Relaxed structures from a DFT study of these cases:
- an O vacancy near the interface of amorphous SiO2 on amorphous InGaZnO4
- an O vacancy with added N near the interface of amorphous SiO2 on amorphous InGaZnO4

They can include metastable forms and reference structures, such as a clean host or a free molecule. Learned potentials proposed many of the starting structures, and made any amorphous part.

A periodic cell (Ga20In20NO149Si35Zn20, charge +2, net moment 1 μB), relaxed in r2SCAN:
245
Lattice="11 0 0 0 11 0 0 0 26.3236" pbc="T T T"
Si 9.337 10.122 0.101
O 7.639 9.999 0.169
O 4.709 10.293 0.178
O 6.722 1.922 0.418
O 9.774 0.579 0.515
O 1.567 7.481 0.527
Zn 8.838 2.176 0.619
O 4.644 3.782 0.601
Zn 0.471 5.8 0.566
Ga 6.29 0.181 0.718
O 2.144 2.517 0.742
O 2.037 10.414 0.822
In 5.429 5.829 0.936
O 9.569 6.03 1.019
O 10.027 9.055 1.148
O 6.671 7.501 1.174
Zn 3.031 3.904 1.949
In 8.671 7.6 1.905
Ga 0.93 8.781 1.857
In 1.875 1.027 2.19
O 9.101 3.247 2.207
O 1.103 4.77 2.2
O 6.076 10.858 2.496
Zn 4.61 9.448 2.594
O 4.328 5.461 2.694
O 2.712 8.504 2.814
Ga 10.735 3.656 2.877
O 10.977 7.54 3.092
O 6.05 2.915 3.191
O 0.726 10.295 3.17
O 3.506 10.983 3.309
O 0.541 2.098 3.427
O 3.207 2.595 3.437
Zn 7.894 2.525 3.479
Zn 3.693 7.057 3.713
O 8.201 8.602 3.682
Ga 5.582 4.579 3.789
Zn 7.428 10.344 3.827
O 7.046 5.699 3.917
Zn 0.845 5.972 3.852
In 5.036 1.275 3.968
Ga 2.268 9.865 4.129
O 8.588 0.868 4.245
O 5.15 8.314 4.192
O 10.397 4.595 4.508
In 10.665 0.641 4.671
Zn 6.858 7.488 4.805
In 10.003 8.234 4.805
O 2.44 6.209 4.941
Ga 2.537 2.26 5.123
In 8.441 5.001 5.35
O 6.197 10.989 5.264
O 1.772 0.607 5.426
O 4.815 4.676 5.473
O 7.331 3.215 5.613
O 2.662 9.064 5.704
O 10.528 9.903 5.831
O 4.255 1.973 5.916
O 8.637 7.009 5.884
Zn 5.057 9.426 5.872
O 0.24 7.064 6.144
Ga 3.157 4.992 6.233
In 7.923 1.245 6.339
O 10.119 1.901 6.322
O 1.875 3.604 6.257
Zn 10.877 3.698 6.301
Ga 1.962 7.557 6.494
Ga 5.672 3.535 6.711
O 6.208 8.016 6.831
In 1.998 10.531 7.246
O 9.449 4.809 7.304
O 3.185 6.436 7.411
Ga 10.009 6.67 7.498
O 4.263 10.225 7.507
Ga 4.518 1.049 7.612
O 6.162 1.874 7.608
O 8.08 10.551 7.596
O 6.535 4.928 7.73
Zn 9.976 9.902 7.695
O 4.017 3.958 7.926
Zn 5.312 6.593 7.866
Ga 7.496 8.799 7.896
O 1.665 8.634 8.196
O 2.785 1.298 8.316
Zn 10.409 1.707 8.312
O 9.209 8.15 8.325
O 0.341 0.018 8.482
O 8.525 2.243 8.469
Ga 2.445 3.099 8.495
Ga 7.99 4.061 8.576
O 0.609 3.271 8.76
O 0.398 6.171 8.777
O 4.407 7.667 9.343
Ga 6.908 1.42 9.368
In 2.288 6.972 9.408
O 6.804 9 9.624
In 4.764 9.676 9.586
O 5.101 0.735 9.681
Ga 10.812 4.683 9.664
Zn 4.966 4.194 9.832
O 8.977 4.883 9.938
Zn 0.957 9.623 9.946
O 6.682 3.231 9.981
O 3.211 3.127 10.306
O 6.287 5.9 10.561
O 3.52 5.706 10.703
O 2.907 10.084 10.699
In 3.129 1.129 10.806
O 10.283 10.209 10.783
O 7.721 0.647 10.882
In 8.35 9.494 10.902
Ga 4.9 6.933 11.011
O 1.413 8.014 11.124
Ga 7.976 5.789 11.246
O 0.595 4.97 11.319
O 9.867 2.508 11.383
Zn 2.469 4.333 11.61
Ga 10.526 0.81 11.668
In 7.849 2.632 11.738
O 8.969 7.268 11.685
O 1.262 1.407 11.855
O 4.761 8.416 12.092
In 0.151 6.88 12.337
O 5.793 2.501 12.509
Zn 10.751 3.773 12.639
O 7.796 4.561 12.62
In 2.703 8.926 12.714
O 3.613 1.033 12.932
O 7.568 9.38 12.854
O 9.909 0.026 13.319
N 4.56 5.437 13.38
Si 5.074 1.382 13.494
O 2.329 4.201 13.522
O 2.151 6.909 13.482
Zn 7.907 0.168 13.617
Zn 8.53 7.831 13.598
Ga 5.756 9.094 13.569
O 5.924 0.034 13.656
O 10.327 5.458 13.656
O 10.434 8.375 13.673
O 1.344 10.223 13.807
In 1.736 1.485 13.922
O 8.18 2.071 13.983
In 6.299 4.094 13.996
O 10.87 2.56 14.14
Si 2.913 5.614 14.084
Si 10.779 9.879 14.125
O 6.605 7.647 14.446
O 4.046 9.187 14.512
O 5.128 2.459 14.719
Si 9.456 2.486 14.945
Si 9.804 5.402 15.182
O 8.669 6.589 15.377
O 9.076 3.984 15.457
O 6.375 5.217 15.629
O 3.27 5.688 15.646
Si 7.023 6.664 15.685
O 10.266 10.017 15.661
O 2.354 1.828 15.786
Si 4.032 9.601 16.11
O 9.652 1.513 16.207
O 0.05 5.595 16.167
O 5.318 10.566 16.283
O 7.83 10.726 16.514
O 2.705 10.369 16.601
Si 9.431 10.976 16.667
O 4.335 3.682 17.042
Si 2.478 0.918 17.101
Si 3.536 5.071 17.135
O 6.694 7.305 17.118
O 4.272 8.336 17.063
Si 6.443 0.154 17.272
O 6.237 1.762 17.372
Si 0.536 5.454 17.698
O 2.052 4.879 17.763
Si 5.283 7.421 17.932
O 1.162 1.027 18.021
O 3.736 1.367 18.034
Si 4.901 2.492 17.971
O 4.468 6.033 18.051
O 9.912 10.726 18.174
O 0.506 6.956 18.301
O 10.524 4.492 18.511
O 6.375 10.53 18.757
Si 10.924 0.704 18.995
O 10.046 2.022 19.319
O 5.295 3.081 19.424
O 5.729 8.054 19.355
O 2.546 8.036 19.63
Si 10.314 3.532 19.801
Si 1.075 7.357 19.751
Si 5.803 9.585 19.937
O 0.444 0.015 20.344
O 4.264 9.91 20.333
O 3.112 4.097 20.443
O 0.096 8.409 20.486
O 1.215 6.012 20.626
O 0.655 3.477 20.693
Si 4.683 3.863 20.69
O 9.089 4.08 20.725
O 5.323 5.341 20.897
Si 3.28 8.758 20.893
Si 1.738 4.574 21.122
Si 0.592 9.729 21.3
O 6.65 9.773 21.289
O 4.038 7.608 21.758
O 2.13 9.488 21.761
O 4.912 3.002 22.035
Si 5.032 6.382 22.103
Si 8.796 3.959 22.311
O 6.477 6.978 22.477
O 7.495 3.049 22.571
O 10.738 9.943 22.63
O 1.912 4.692 22.717
Si 6.676 10.373 22.815
O 6.006 0.841 22.895
O 8.903 8.069 22.871
Si 6.06 2.438 23.018
O 10.135 3.405 23.025
O 8.545 5.418 23.041
O 8.251 10.618 23.139
Si 7.87 6.896 23.247
O 4.383 5.529 23.349
Si 9.406 9.532 23.401
Si 2.928 5.037 23.91
O 5.998 9.391 23.886
O 5.729 2.896 24.542
Si 10.564 3.427 24.59
O 2.38 6.328 24.743
O 0.729 2.334 24.835
O 2.969 3.678 24.811
O 7.612 6.945 24.862
O 9.739 9.517 24.977
O 2.84 9.079 25.095
O 2.985 0.908 25.17
O 10.91 4.919 25.182
O 9.129 3.173 25.348
Si 2.236 2.358 25.443
In 8.72 5.273 25.652
Si 2.768 7.563 25.716
In 6.209 8.451 25.652
Si 3.129 10.459 25.93
Si 5.937 3.234 26.104
O 4.324 7.289 26.203
O 6.878 4.568 26.321

A periodic cell (Ga20In20NO149Si35Zn20, charge +3), relaxed in r2SCAN:
245
Lattice="11 0 0 0 11 0 0 0 26.3236" pbc="T T T"
Si 9.343 10.114 0.122
O 4.742 10.283 0.133
O 7.651 9.988 0.22
O 6.754 1.911 0.447
O 9.809 0.565 0.528
Zn 8.879 2.161 0.546
Zn 0.486 5.808 0.525
O 1.582 7.487 0.516
O 4.681 3.76 0.6
Ga 6.292 0.171 0.732
O 2.172 2.52 0.738
O 2.077 10.408 0.832
In 5.426 5.812 0.901
O 9.583 6.041 0.979
O 6.636 7.5 1.156
O 10.04 9.051 1.169
In 8.636 7.595 1.833
Ga 0.932 8.774 1.842
Zn 3.044 3.891 1.944
O 9.116 3.288 2.115
In 1.891 1.028 2.179
O 1.118 4.779 2.175
O 6.046 10.836 2.511
Zn 4.612 9.425 2.633
O 4.316 5.452 2.685
Ga 10.74 3.665 2.821
O 2.74 8.49 2.825
O 0.015 7.552 3.107
O 6.018 2.885 3.211
O 0.721 10.278 3.175
Zn 7.869 2.526 3.297
O 3.499 10.977 3.344
O 0.519 2.093 3.369
O 3.185 2.591 3.463
O 8.164 8.569 3.621
Zn 3.689 7.029 3.721
Ga 5.553 4.555 3.786
Zn 0.864 5.971 3.801
Zn 7.452 10.334 3.795
O 7.019 5.668 3.889
In 5.035 1.243 4.015
O 8.542 0.925 4.149
Ga 2.261 9.847 4.122
O 5.136 8.287 4.271
O 10.402 4.612 4.461
In 10.623 0.648 4.598
Zn 6.853 7.461 4.761
In 9.956 8.243 4.76
O 2.412 6.212 4.983
Ga 2.511 2.225 5.139
In 8.438 4.983 5.301
O 6.249 10.947 5.287
O 1.682 0.596 5.442
O 4.777 4.631 5.474
O 7.306 3.246 5.643
O 2.587 9.083 5.725
O 10.066 10.002 5.77
O 4.193 1.875 5.939
O 8.586 6.996 5.853
Zn 5.103 9.399 5.939
O 10.113 1.925 6.242
Zn 10.861 3.716 6.228
O 0.183 7.178 6.17
In 7.927 1.25 6.253
O 1.866 3.586 6.306
Ga 3.145 4.988 6.259
Ga 1.935 7.553 6.476
Ga 5.679 3.536 6.719
O 6.144 8.001 6.999
O 9.461 4.826 7.279
In 1.997 10.556 7.266
O 6.142 1.853 7.547
O 3.142 6.448 7.456
Ga 9.926 6.706 7.465
O 4.239 10.154 7.568
Ga 4.523 0.99 7.661
Zn 9.861 9.957 7.683
O 6.492 4.929 7.779
O 4.01 3.967 7.939
O 7.852 10.66 7.858
Zn 5.263 6.533 7.964
Ga 7.406 8.806 8.055
Zn 10.445 1.747 8.24
O 1.648 8.685 8.226
O 9.156 8.206 8.311
O 0.274 0.016 8.429
O 2.779 1.294 8.356
O 8.569 2.234 8.351
Ga 2.425 3.098 8.459
Ga 7.967 4.016 8.542
O 0.609 3.281 8.83
O 0.348 6.212 8.778
Ga 7.074 1.173 9.134
In 2.193 7.04 9.389
O 5.119 0.665 9.643
Ga 10.729 4.716 9.623
O 4.3 7.432 9.623
In 4.717 9.587 9.683
O 6.739 3.103 9.843
Zn 5.037 3.92 9.817
O 6.745 8.817 9.81
O 8.9 4.93 9.876
Zn 0.94 9.687 9.949
O 3.218 3.194 10.298
O 7.723 0.515 10.742
O 2.835 10.145 10.71
In 3.27 1.162 10.832
O 6.196 5.721 10.849
O 10.361 10.24 10.907
In 8.38 9.511 11.008
O 1.472 7.985 11.161
O 0.37 4.945 11.349
Ga 7.98 5.674 11.335
Ga 5.136 7.085 11.275
O 9.742 2.442 11.366
O 3.173 5.452 11.382
In 7.689 2.45 11.609
Zn 1.825 3.678 11.643
O 8.921 7.227 11.723
Ga 10.59 0.879 11.764
O 1.314 1.674 11.853
O 4.84 8.74 11.998
In 0.126 6.907 12.34
N 3.773 5.938 12.358
O 5.822 2.558 12.49
Zn 10.129 3.904 12.648
O 8.037 4.348 12.642
In 2.713 9.071 12.725
O 3.619 1.131 12.962
O 7.691 9.463 13
O 9.932 0.141 13.403
Si 5.1 1.5 13.533
O 2.28 4.045 13.538
O 2.081 6.883 13.541
O 5.976 0.128 13.565
Zn 8.582 7.859 13.628
O 10.487 8.469 13.64
Ga 5.801 9.251 13.562
O 10.309 5.57 13.731
O 1.374 10.359 13.735
Zn 7.941 0.165 13.97
In 1.824 1.802 14.013
Si 2.813 5.491 13.976
O 10.826 2.705 14.096
Si 10.84 9.969 14.124
O 6.467 7.602 14.208
O 8.201 2.074 14.28
In 6.692 3.606 14.372
O 4.065 9.249 14.47
O 5.141 2.318 14.894
Si 9.568 2.553 15.087
Si 9.754 5.515 15.237
O 8.555 6.654 15.316
O 6.279 5.234 15.395
O 3.485 5.581 15.413
O 9.078 4.059 15.55
Si 6.877 6.689 15.492
O 10.386 10.064 15.687
O 2.078 2.028 15.969
Si 4.054 9.7 16.064
O 10.971 5.779 16.218
O 5.447 10.521 16.23
O 9.871 1.576 16.318
O 2.759 10.561 16.441
O 7.946 10.841 16.395
Si 9.558 0.024 16.695
O 6.547 7.397 16.889
Si 3.602 5.076 16.988
Si 2.462 1.014 17.145
O 4.425 3.715 17.051
O 4.152 8.458 17.07
Si 6.537 0.175 17.221
O 6.319 1.771 17.378
O 2.085 4.932 17.538
Si 0.585 5.524 17.689
Si 5.218 7.505 17.83
O 4.44 6.102 17.915
O 3.791 1.404 18.002
Si 4.971 2.508 17.959
O 1.261 0.9 18.21
O 9.928 10.729 18.217
O 0.61 6.997 18.342
O 10.615 4.521 18.503
O 6.527 10.508 18.686
Si 10.931 0.693 19.085
O 5.772 8.07 19.244
O 10.081 2.052 19.3
O 5.38 3.081 19.417
O 2.648 8.083 19.641
Si 10.36 3.56 19.787
Si 1.199 7.373 19.787
Si 5.91 9.584 19.869
O 4.385 9.956 20.281
O 3.146 3.992 20.404
O 0.31 0.029 20.489
O 1.371 6.001 20.608
O 0.219 8.395 20.56
O 0.685 3.484 20.692
Si 4.725 3.85 20.671
O 9.135 4.122 20.706
O 5.274 5.367 20.862
Si 3.384 8.838 20.88
Si 1.809 4.539 21.106
O 6.757 9.741 21.226
Si 0.665 9.733 21.374
O 2.245 9.611 21.725
O 4.122 7.688 21.768
O 4.978 3.022 22.034
Si 5.059 6.408 22.083
Si 8.849 3.971 22.293
O 6.533 6.945 22.428
O 7.556 3.055 22.556
O 1.98 4.655 22.701
Si 6.788 10.364 22.747
O 6.104 0.83 22.82
O 10.888 9.832 22.765
O 8.949 8.048 22.872
Si 6.128 2.424 22.993
O 10.196 3.414 22.99
O 8.592 5.411 23.067
O 8.369 10.613 23.056
Si 7.901 6.891 23.24
O 4.415 5.569 23.347
Si 9.472 9.498 23.414
O 6.122 9.392 23.837
Si 2.968 5.044 23.901
O 5.789 2.839 24.535
Si 10.605 3.428 24.558
O 2.38 6.33 24.722
O 0.77 2.341 24.823
O 3.015 3.694 24.82
O 7.611 6.941 24.852
O 9.705 9.483 25.007
O 2.847 9.085 25.081
O 3.012 0.913 25.172
O 10.935 4.916 25.165
O 9.158 3.163 25.293
Si 2.274 2.37 25.435
In 8.738 5.26 25.609
In 6.209 8.459 25.618
Si 2.775 7.566 25.692
Si 3.152 10.459 25.918
Si 5.973 3.213 26.093
O 4.33 7.282 26.172
O 6.903 4.555 26.303

A periodic cell (Ga20In20NO149Si35Zn20, charge +3), relaxed in r2SCAN:
245
Lattice="11 0 0 0 11 0 0 0 26.3236" pbc="T T T"
Si 9.312 10.095 0.103
O 7.623 9.965 0.176
O 4.705 10.259 0.203
O 6.72 1.889 0.421
O 9.736 0.557 0.542
O 1.563 7.458 0.537
Zn 8.819 2.164 0.644
O 4.652 3.749 0.6
Zn 0.459 5.784 0.57
Ga 6.283 0.152 0.739
O 2.166 2.49 0.757
O 2.033 10.383 0.84
In 5.422 5.794 0.923
O 9.549 6.01 1.011
O 6.633 7.487 1.186
O 10.012 9.041 1.157
In 8.633 7.583 1.885
Ga 0.95 8.767 1.859
Zn 3.041 3.867 1.967
In 1.902 1.005 2.214
O 9.071 3.224 2.234
O 1.091 4.735 2.193
O 6.098 10.816 2.524
Zn 4.642 9.402 2.619
O 4.336 5.418 2.697
O 2.765 8.473 2.827
Ga 10.728 3.626 2.882
O 0.01 7.519 3.088
O 6.045 2.865 3.214
O 0.761 10.259 3.186
O 3.534 10.949 3.327
O 0.487 2.037 3.376
Zn 7.89 2.491 3.529
O 3.191 2.56 3.477
Zn 3.723 7.013 3.722
O 8.196 8.567 3.684
Ga 5.582 4.538 3.802
Zn 0.865 5.938 3.829
O 7.047 5.656 3.943
Zn 7.437 10.306 3.874
In 5.055 1.221 4.011
Ga 2.298 9.828 4.14
O 8.592 0.835 4.291
O 5.183 8.257 4.252
O 10.407 4.565 4.513
In 10.693 0.615 4.69
In 10.003 8.194 4.788
O 2.445 6.192 4.934
Zn 6.869 7.439 4.868
Ga 2.609 2.247 5.2
O 6.202 10.911 5.309
In 8.45 4.969 5.376
O 1.797 0.606 5.456
O 4.811 4.618 5.481
O 7.347 3.169 5.619
O 2.719 9.046 5.724
O 10.592 9.853 5.799
O 8.606 6.997 5.872
O 4.316 1.915 5.971
Zn 5.042 9.341 5.959
O 0.203 7.028 6.147
O 10.145 1.903 6.336
O 1.919 3.594 6.305
Zn 10.929 3.705 6.306
Ga 3.191 5.015 6.28
In 7.945 1.238 6.389
Ga 1.93 7.537 6.445
Ga 5.69 3.512 6.735
O 6.241 7.963 6.93
O 9.48 4.79 7.301
In 2.086 10.536 7.271
O 3.028 6.425 7.436
O 8.217 10.535 7.546
Ga 10.037 6.638 7.559
O 4.304 10.182 7.598
Ga 4.594 1.004 7.708
O 6.218 1.863 7.684
O 6.628 4.891 7.724
Zn 10.095 9.838 7.67
O 4.063 3.932 7.937
Ga 7.551 8.851 7.87
O 1.57 8.676 8.172
Zn 10.446 1.706 8.311
Zn 5.708 6.616 8.329
O 9.237 8.141 8.334
O 2.848 1.3 8.366
O 0.387 0.048 8.465
O 8.584 2.215 8.528
Ga 2.474 3.1 8.53
Ga 8.06 4.033 8.599
O 0.637 3.265 8.793
O 0.356 6.166 8.851
In 2.25 7.028 9.345
Ga 6.947 1.448 9.503
O 4.37 7.641 9.464
O 6.859 9.069 9.59
O 5.165 0.702 9.754
Zn 4.994 4.109 9.755
Ga 10.854 4.649 9.755
In 4.803 9.625 9.757
O 6.744 3.283 9.996
O 9.005 4.905 9.967
Zn 0.981 9.669 9.955
O 3.241 3.136 10.358
O 3.503 5.644 10.413
O 6.275 6.086 10.37
O 2.872 10.12 10.707
O 10.311 10.297 10.723
In 3.152 1.153 10.866
In 8.437 9.438 10.863
O 7.84 0.719 11.009
O 1.401 8.034 11.105
Ga 7.922 5.856 11.182
Ga 4.8 6.779 11.267
O 9.904 2.645 11.436
O 0.739 4.972 11.351
O 8.958 7.316 11.626
Ga 10.504 0.901 11.653
Zn 2.722 4.506 11.669
O 1.259 1.428 11.883
In 7.869 2.812 11.857
O 4.756 8.512 12.034
In 0.139 6.895 12.332
O 5.784 2.468 12.383
O 7.527 4.752 12.602
Zn 0.008 3.775 12.719
In 2.687 8.976 12.717
O 7.549 9.405 12.772
N 4.303 5.586 12.89
O 3.628 1 12.958
O 9.892 0.029 13.253
Zn 7.892 0.233 13.364
Si 5.095 1.463 13.498
O 2.217 4.294 13.496
O 2.054 7.015 13.529
Ga 5.728 9.186 13.55
O 10.274 5.446 13.597
Zn 8.474 7.848 13.567
O 10.371 8.393 13.626
O 5.954 0.092 13.664
In 5.81 4.241 13.803
O 1.302 10.217 13.811
O 8.231 2.059 13.92
In 1.754 1.394 13.956
Si 2.916 5.719 13.998
Si 10.727 9.886 14.101
O 10.902 2.531 14.164
O 6.571 7.716 14.378
O 4.026 9.243 14.494
O 5.027 2.512 14.71
Si 9.454 2.484 14.932
Si 9.746 5.41 15.13
O 8.598 6.588 15.29
O 9.076 3.977 15.431
O 6.263 5.261 15.462
O 3.368 5.702 15.532
Si 6.951 6.675 15.593
O 10.217 10.025 15.627
O 2.271 1.896 15.819
O 10.974 5.657 16.13
Si 4.017 9.651 16.099
O 9.628 1.512 16.195
O 5.31 10.595 16.284
O 2.688 10.434 16.567
O 7.816 10.713 16.562
Si 9.406 10.978 16.663
O 4.345 3.722 17.025
O 6.644 7.298 17.041
O 4.233 8.375 17.039
Si 2.468 0.966 17.119
Si 3.541 5.103 17.057
Si 6.432 0.18 17.281
O 6.253 1.789 17.369
O 2.032 4.916 17.618
Si 0.509 5.477 17.644
Si 4.92 2.532 17.943
Si 5.255 7.449 17.886
O 3.747 1.411 18.011
O 4.426 6.071 18.008
O 1.181 1.057 18.077
O 9.941 10.727 18.151
O 0.499 6.959 18.292
O 10.54 4.491 18.485
O 6.339 10.571 18.773
Si 10.91 0.715 19.004
O 10.022 2.031 19.311
O 5.723 8.072 19.306
O 5.303 3.111 19.405
O 2.536 8.027 19.634
Si 1.064 7.35 19.746
Si 10.312 3.543 19.782
Si 5.785 9.59 19.925
O 4.248 9.905 20.335
O 0.406 0.022 20.361
O 3.103 4.101 20.423
O 0.084 8.405 20.48
O 1.2 6.006 20.624
O 0.648 3.47 20.681
Si 4.676 3.874 20.671
O 9.101 4.102 20.727
O 5.306 5.355 20.891
Si 3.265 8.756 20.895
Si 1.73 4.567 21.11
Si 0.575 9.724 21.298
O 6.633 9.742 21.285
O 4.029 7.614 21.768
O 2.113 9.489 21.759
O 4.91 3.012 22.02
Si 5.017 6.383 22.105
Si 8.796 3.949 22.306
O 6.466 6.965 22.49
O 7.495 3.037 22.558
O 10.725 9.928 22.634
O 1.907 4.668 22.711
Si 6.656 10.359 22.801
O 5.995 0.833 22.861
O 8.898 8.047 22.885
Si 6.055 2.428 22.993
O 10.125 3.381 23.036
O 8.536 5.396 23.078
O 8.23 10.595 23.142
Si 7.858 6.882 23.256
O 4.371 5.526 23.354
Si 9.393 9.517 23.399
Si 2.92 5.015 23.905
O 5.971 9.396 23.889
O 5.736 2.868 24.53
Si 10.57 3.394 24.593
O 2.97 3.658 24.813
O 2.355 6.295 24.751
O 0.736 2.312 24.854
O 7.596 6.938 24.875
O 9.729 9.516 24.979
O 2.835 9.053 25.107
O 2.989 0.88 25.189
O 10.894 4.897 25.183
O 9.147 3.14 25.38
Si 2.249 2.336 25.454
In 8.709 5.255 25.623
In 6.174 8.433 25.643
Si 2.758 7.533 25.714
Si 3.126 10.429 25.944
Si 5.94 3.201 26.091
O 4.314 7.251 26.193
O 6.884 4.535 26.317

A periodic cell (Ga20In20NO149Si35Zn20, charge +2, net moment 1 μB), relaxed in r2SCAN:
245
Lattice="11 0 0 0 11 0 0 0 26.3236" pbc="T T T"
O 6.886 4.567 0.008
O 7.675 10.003 0.144
Si 9.373 10.109 0.077
O 4.766 10.308 0.075
O 9.848 0.558 0.479
O 6.792 1.918 0.544
Zn 0.487 5.799 0.545
O 1.559 7.496 0.508
Zn 8.915 2.144 0.584
O 4.672 3.753 0.648
Ga 6.312 0.164 0.718
O 2.144 2.537 0.731
O 2.107 10.443 0.819
In 5.412 5.824 0.949
O 9.591 6.035 0.991
O 6.674 7.482 1.13
O 10.034 9.035 1.127
In 8.663 7.583 1.872
Ga 0.902 8.751 1.868
Zn 3.004 3.906 1.976
O 9.096 3.322 2.1
In 1.865 1.036 2.175
O 1.093 4.788 2.192
O 6.014 10.814 2.474
Zn 4.561 9.431 2.626
O 4.277 5.461 2.688
Ga 10.71 3.682 2.844
O 2.666 8.492 2.816
O 10.935 7.531 3.087
O 5.972 2.904 3.172
O 0.677 10.28 3.151
O 0.466 2.087 3.346
Zn 7.825 2.571 3.272
O 3.471 10.967 3.336
O 3.134 2.555 3.43
O 8.134 8.581 3.614
Zn 3.636 7.041 3.73
Ga 5.526 4.566 3.795
Zn 7.428 10.341 3.752
O 6.98 5.696 3.868
Zn 0.801 5.972 3.87
In 4.995 1.262 3.983
O 8.516 0.943 4.067
Ga 2.209 9.871 4.123
O 5.092 8.3 4.204
O 10.346 4.606 4.471
In 10.579 0.667 4.601
Zn 6.809 7.482 4.779
In 9.924 8.247 4.767
O 2.388 6.202 4.962
Ga 2.469 2.216 5.13
O 6.227 10.968 5.23
In 8.386 5.007 5.314
O 1.63 0.579 5.43
O 4.723 4.598 5.448
O 7.257 3.268 5.584
O 2.596 9.072 5.689
O 10.01 10.018 5.741
O 8.575 7.009 5.834
O 4.148 1.841 5.896
Zn 5.021 9.432 5.869
O 0.183 7.144 6.111
In 7.85 1.267 6.154
O 1.786 3.6 6.179
O 9.981 1.927 6.258
Zn 10.814 3.714 6.281
Ga 3.099 4.959 6.264
Ga 1.927 7.556 6.481
Ga 5.649 3.601 6.746
O 6.176 8.052 6.814
O 9.395 4.832 7.272
In 2.043 10.538 7.269
O 3.168 6.459 7.397
O 6.16 1.901 7.501
Ga 9.971 6.683 7.461
O 4.239 10.199 7.504
Ga 4.532 1.028 7.622
O 6.491 5.065 7.645
Zn 9.937 9.966 7.665
O 7.886 10.726 7.76
O 3.922 3.943 7.875
Zn 5.245 6.667 7.927
Ga 7.467 8.831 7.851
Zn 10.36 1.752 8.237
O 9.194 8.227 8.211
O 1.617 8.634 8.152
O 2.787 1.313 8.341
O 0.305 0.062 8.4
O 8.517 2.318 8.569
Ga 2.393 3.115 8.572
Ga 7.878 4.123 8.551
O 0.547 3.303 8.709
O 0.342 6.176 8.743
Ga 7.09 1.046 9.049
In 2.273 6.955 9.388
O 4.389 7.602 9.486
O 5.194 0.667 9.554
Ga 10.74 4.702 9.649
O 6.838 8.872 9.578
In 4.836 9.598 9.704
O 6.521 3.41 9.792
Zn 4.807 4.237 9.933
O 8.88 4.981 9.902
Zn 0.896 9.575 9.87
O 3.091 3.118 10.373
In 3.139 1.107 10.636
O 3.458 5.564 10.557
O 2.862 10.078 10.575
O 10.198 10.12 10.661
O 7.713 0.547 10.762
In 8.312 9.366 10.895
O 1.311 8.003 11.004
O 6.13 5.9 11.197
In 7.682 2.621 11.288
Ga 7.916 5.791 11.327
Ga 4.649 6.933 11.34
O 9.73 2.422 11.357
O 0.454 4.881 11.353
Ga 10.412 0.746 11.454
O 1.187 1.194 11.565
O 8.947 7.271 11.73
Zn 2.4 4.457 11.81
O 5.008 8.856 11.874
In 0.157 6.875 12.263
O 8.153 4.364 12.546
O 5.948 2.599 12.562
Zn 10.257 3.863 12.594
In 2.865 9.251 12.596
O 3.68 0.953 12.781
N 3.23 7.137 12.772
O 7.707 9.524 12.901
O 2.271 6.256 12.96
O 9.996 0.103 13.255
Si 5.073 1.503 13.403
Zn 8.002 0.323 13.533
O 2.562 3.383 13.528
Ga 5.867 9.285 13.474
In 1.583 1.487 13.563
Zn 8.606 7.921 13.619
O 10.546 8.428 13.636
O 6.026 0.244 13.7
O 10.372 5.557 13.726
O 1.409 10.353 13.824
O 10.867 2.649 14.109
In 6.894 3.753 14.133
Si 10.836 9.947 14.07
O 6.64 7.734 14.309
O 8.198 2.069 14.35
O 4.212 9.396 14.475
O 4.78 2.538 14.714
Si 3.336 3.343 14.946
Si 9.591 2.534 15.094
Si 9.838 5.502 15.23
O 6.307 5.24 15.286
O 8.629 6.618 15.382
O 9.13 4.051 15.524
Si 6.949 6.684 15.503
O 3.438 4.811 15.593
O 10.339 10.075 15.611
O 2.481 2.248 15.87
Si 4.181 9.85 16.032
O 0.054 5.676 16.244
O 9.928 1.573 16.331
O 5.511 10.727 16.305
O 2.859 10.741 16.364
Si 9.627 0.016 16.709
O 8.026 10.814 16.65
O 6.542 7.284 16.936
Si 2.648 1.153 17.128
O 4.246 8.633 17.072
Si 3.585 4.977 17.221
Si 6.623 0.223 17.349
O 6.452 1.833 17.538
O 4.608 3.779 17.52
O 2.069 4.827 17.782
Si 0.573 5.47 17.752
Si 5.207 7.569 17.813
O 4.275 6.26 17.868
O 1.33 1.207 18.026
O 3.915 1.413 18.091
O 10.211 10.699 18.166
Si 5.137 2.468 18.256
O 0.604 6.97 18.348
O 10.549 4.509 18.553
O 6.468 10.563 18.806
Si 0.124 0.744 19.012
O 10.164 2.001 19.344
O 5.752 8.089 19.251
O 2.637 8.107 19.65
O 5.48 2.856 19.774
Si 10.352 3.527 19.831
Si 1.193 7.382 19.783
Si 5.876 9.577 19.936
O 0.682 0.032 20.332
O 3.175 3.97 20.436
O 4.358 9.936 20.383
O 0.204 8.421 20.526
O 1.396 6.022 20.618
O 0.688 3.521 20.726
O 9.084 4.016 20.721
Si 4.719 3.78 20.862
Si 3.371 8.785 20.938
O 5.317 5.285 20.959
Si 1.834 4.56 21.122
O 6.745 9.707 21.278
Si 0.704 9.753 21.323
O 4.124 7.609 21.761
O 2.223 9.486 21.833
Si 5.099 6.38 22.139
O 4.846 3.028 22.276
Si 8.8 3.937 22.316
O 6.564 6.964 22.426
O 7.471 3.071 22.605
O 10.777 10.005 22.593
O 2.034 4.69 22.707
O 6.049 0.812 22.835
Si 6.731 10.342 22.794
O 8.98 8.068 22.851
O 10.148 3.373 23.004
O 8.606 5.415 23.014
Si 6.081 2.392 23.106
O 8.295 10.614 23.138
Si 7.943 6.897 23.23
O 4.464 5.587 23.428
Si 9.465 9.538 23.381
O 6.043 9.354 23.846
Si 2.993 5.066 23.939
Si 10.589 3.429 24.568
O 5.803 2.747 24.657
O 2.387 6.357 24.724
O 0.775 2.358 24.798
O 3.02 3.715 24.844
O 7.656 6.942 24.836
O 9.799 9.511 24.954
O 3.015 0.937 25.147
O 2.848 9.1 25.081
O 10.922 4.923 25.153
O 9.151 3.162 25.318
Si 2.27 2.383 25.439
In 6.213 8.447 25.635
In 8.727 5.253 25.654
Si 2.768 7.589 25.711
Si 3.166 10.485 25.905
Si 5.982 3.202 26.193
O 4.317 7.298 26.208
